Relaxed crystal structures

Pt7Cd (Fm-3m), relaxed in r2SCAN:
{"group": "Fm-3m", "cell": {"a": 7.935}, "sites": [["Pt", "4a", 0, 0, 0], ["Pt", "24d", 0, 0.25, 0.25], ["Cd", "4b", 0.5, 0.5, 0.5]]}

HoPt7 (Fm-3m), relaxed in r2SCAN:
{"group": "Fm-3m", "cell": {"a": 8.017}, "sites": [["Ho", "4a", 0, 0, 0], ["Pt", "4b", 0.5, 0.5, 0.5], ["Pt", "24d", 0, 0.25, 0.25]]}

Pt7Ge (Fm-3m), relaxed in r2SCAN:
{"group": "Fm-3m", "cell": {"a": 7.877}, "sites": [["Pt", "4a", 0, 0, 0], ["Pt", "24d", 0, 0.25, 0.25], ["Ge", "4b", 0.5, 0.5, 0.5]]}

Pt7Ge (Fm-3m), relaxed in PBEsol:
{"group": "Fm-3m", "cell": {"a": 7.836}, "sites": [["Pt", "4a", 0, 0, 0], ["Pt", "24d", 0, 0.25, 0.25], ["Ge", "4b", 0.5, 0.5, 0.5]]}
